Relaxed surfaces of SeTe3Cd4 (I-42m)

Miller indices refer to the conventional cell with roughly a = 6.4 Å, c = 12.8 Å. A slab's termination, or an adsorbate's site, needn't be the most stable one. Unless it was free, the lattice is the bulk crystal's, which may come from another functional.

A (110) slab (12 Cd, 3 Se and 9 Te atoms), relaxed in r2SCAN+rVV10 with the first 8 atoms held:
24
Lattice="7.8484 0 0 -2.6047 7.4036 0 0 0 25.8211" pbc="T T F"
Te 0 0 11.726
Cd 0.109 2.826 11.726
Se 2.622 3.702 11.726
Cd 2.614 6.363 11.726
Cd 3.882 2.809 13.894
Te 3.924 0 13.994
Te -1.302 3.702 13.994
Cd -1.344 6.511 14.095
Te 2.76 3.604 6.975
Se -2.515 7.34 7.073
Cd 0.366 2.428 7.723
Cd 3.075 6.253 7.723
Cd -1.377 6.534 9.299
Te 3.894 0.027 9.48
Cd 3.808 2.861 9.473
Te 6.51 3.722 9.48
Se 7.804 0.031 16.229
Te 2.551 3.752 16.178
Cd -0.09 2.715 16.383
Cd 2.652 6.588 16.383
Cd -0.987 6.258 17.865
Cd 4.273 2.532 17.952
Te -1.201 3.652 18.778
Te 1.4 7.324 18.778

A (102) slab (20 Cd, 5 Se and 15 Te atoms), relaxed in r2SCAN+rVV10:
40
Lattice="6.4152 0 0 0 18.1301 0 0 0 23.6258" pbc="T T F"
Te 3.221 2.191 7.008
Te 3.294 6.871 7.025
Te 3.243 15.876 7.014
Se 3.255 11.324 7.226
Cd 1.995 4.553 7.766
Cd 1.984 9.158 7.854
Cd 2.063 13.526 7.861
Cd 1.837 18.091 7.901
Cd 4.724 2.158 9.377
Cd 4.678 15.957 9.419
Te 6.271 4.531 9.523
Cd 4.561 6.797 9.528
Cd 4.613 11.344 9.474
Te 6.279 13.622 9.543
Te 6.276 9.058 9.617
Se 6.268 18.111 9.581
Cd 1.41 0.003 11.746
Te 3.122 2.259 11.734
Cd 1.561 4.62 11.761
Se 3.122 6.795 11.813
Te 3.117 15.86 11.813
Cd 1.561 8.97 11.865
Te 3.122 11.332 11.892
Cd 1.41 13.587 11.88
Te 6.276 4.532 14.008
Se 6.268 13.61 14.045
Cd 4.561 6.793 14.098
Te 6.271 9.059 14.103
Te 6.279 18.098 14.083
Cd 4.613 2.246 14.152
Cd 4.724 11.432 14.248
Cd 4.678 15.763 14.206
Cd 1.837 13.629 15.725
Cd 2.063 0.064 15.765
Cd 1.984 4.432 15.772
Cd 1.995 9.037 15.859
Se 3.255 2.267 16.4
Te 3.294 6.719 16.601
Te 3.221 11.399 16.618
Te 3.243 15.844 16.611

A (001) slab (8 Cd, 2 Se and 6 Te atoms), relaxed in r2SCAN+rVV10 with the first 6 atoms held:
16
Lattice="6.4152 0 0 0 6.4152 0 0 0 27.1894" pbc="T T F"
Te 3.208 0 11.937
Te 0 3.208 11.937
Cd 4.74 1.675 13.595
Cd 1.675 4.74 13.595
Te 0 0 15.139
Se 3.208 3.208 15.139
Te 3.424 2.991 8.575
Cd 1.565 4.85 8.584
Se 6.241 0.174 8.736
Cd 1.559 1.567 10.253
Cd 4.849 4.857 10.253
Cd 1.68 1.663 16.708
Cd 4.752 4.735 16.708
Te 0.256 3.458 18.413
Te 2.958 6.159 18.413
Cd 4.892 1.523 18.488

A (103) slab (24 Cd, 6 Se and 18 Te atoms), relaxed in r2SCAN+rVV10 with the first 18 atoms held:
48
Lattice="11.9961 0 0 3.4307 12.3632 0 0 0 25.0434" pbc="T T F"
Te 9.418 4.044 10.744
Te 11.133 10.226 10.744
Cd 12.056 4.903 11.197
Cd 13.771 11.084 11.197
Se 1.704 2.856 11.633
Se 3.419 9.038 11.633
Cd 4.168 3.763 12.07
Cd 5.883 9.944 12.07
Te 5.987 1.668 12.522
Te 7.702 7.849 12.522
Cd 8.549 2.695 13.053
Cd 10.265 8.876 13.053
Te 10.27 0.479 13.41
Te 11.985 6.661 13.41
Cd 0.889 1.491 13.768
Cd 2.605 7.673 13.768
Te 4.272 5.472 14.299
Te 5.987 11.654 14.299
Te 2.37 2.719 6.933
Se 6.747 1.224 8.023
Se 8.658 7.39 8.007
Cd 4.762 2.885 8.088
Te 12.857 6.062 8.715
Cd 7.653 9.507 8.75
Te 11.07 0.013 8.816
Cd 9.014 1.8 9.102
Cd 1.271 1.708 9.184
Cd 10.967 7.964 9.154
Te 5.132 5.2 9.789
Te 6.617 11.629 9.901
Cd 3.053 7.048 9.988
Cd 5.924 0.058 10.211
Cd 7.712 6.193 10.209
Cd 5.238 0.242 14.824
Cd 6.922 6.313 14.798
Cd 11.173 4.631 15.135
Se 10.51 10.625 15.052
Se 8.563 4.26 15.21
Cd 13.256 11.581 15.946
Cd 3.357 3.462 15.984
Cd 4.965 9.682 15.995
Te 14.348 9.01 16.226
Te 12.727 2.756 16.321
Cd 8.77 9.359 16.261
Cd 7.827 2.267 16.889
Te 5.115 1.72 17.185
Te 6.793 7.895 17.191
Te 9.596 0.732 18.165
